Relaxed structures: Fm-3m Ni(110) on Fm-3m ZrO2(110)

2 cells of Ni(110) on 1 of ZrO2(110), with [001] along [1-10]; the film is strained by +3.6% and +3.6% in the plane and −3.9% along its normal. The learned potential PET-MAD placed the film on the substrate, for up to three pairs of terminations. DFT then relaxed up to 6 Å on each side of the interface, with the rest of the substrate held and the rest of the film rigid, and the same atoms of each slab alone.

The interface (Ni20O22Zr11), relaxed in r2SCAN+rVV10:
53
Lattice="3.5926 0 0 0 5.0807 0 0 0 44.8" pbc="T T F"
O 1.797 1.227 7.182
O 1.796 3.863 7.181
Zr 0.001 5.079 7.445
Zr 1.798 2.539 8.836
O 0.001 1.272 9.018
O 0.002 3.796 9.018
O 1.797 1.271 10.812
O 1.797 3.819 10.812
Zr 0 0 10.886
O 0 1.27 12.601
Zr 1.796 2.54 12.601
O 0 3.811 12.601
Zr 0 0 14.397
O 1.796 1.27 14.397
O 1.796 3.811 14.397
O 0 1.27 16.193
Zr 1.796 2.54 16.193
O 0 3.811 16.193
Zr 0 0 17.99
O 1.796 1.27 17.99
O 1.796 3.811 17.99
O 0 1.27 19.786
Zr 1.796 2.54 19.786
O 0 3.811 19.786
Zr 0 0.009 21.549
O 1.796 1.342 21.578
O 1.796 3.885 21.574
O 0 1.226 23.361
Zr 1.797 2.533 23.433
O 0.001 3.757 23.366
O 1.797 1.281 25.149
O 1.797 3.856 25.146
Zr 0.001 5.071 25.053
Ni 1.799 1.32 27.064
Ni 1.799 3.815 27.068
Ni 0.002 0.027 28.157
Ni 0.002 2.566 28.2
Ni 1.799 1.292 29.39
Ni 1.799 3.839 29.391
Ni 0.003 0.025 30.589
Ni 0.003 2.565 30.595
Ni 1.799 1.294 31.805
Ni 1.799 3.836 31.805
Ni 0.003 0.025 33.004
Ni 0.003 2.565 33.004
Ni 1.799 1.295 34.183
Ni 1.799 3.835 34.183
Ni 0.003 0.025 35.361
Ni 0.003 2.565 35.361
Ni 1.799 1.295 36.54
Ni 1.799 3.835 36.54
Ni 0.003 0.025 37.718
Ni 0.003 2.565 37.718

The strained slab of Fm-3m Ni(110) alone (Ni20), relaxed in r2SCAN+rVV10:
20
Lattice="3.5926 0 0 0 5.0807 0 0 0 24" pbc="T T F"
Ni 1.801 1.294 6.695
Ni 1.801 3.834 6.695
Ni 0.004 0.024 7.771
Ni 0.004 2.564 7.771
Ni 1.801 1.294 8.991
Ni 1.801 3.834 8.991
Ni 0.004 0.024 10.189
Ni 0.004 2.564 10.189
Ni 1.801 1.294 11.392
Ni 1.801 3.834 11.392
Ni 0.004 0.024 12.589
Ni 0.004 2.564 12.589
Ni 1.801 1.294 13.768
Ni 1.801 3.834 13.768
Ni 0.004 0.024 14.946
Ni 0.004 2.564 14.946
Ni 1.801 1.294 16.124
Ni 1.801 3.834 16.124
Ni 0.004 0.024 17.303
Ni 0.004 2.564 17.303
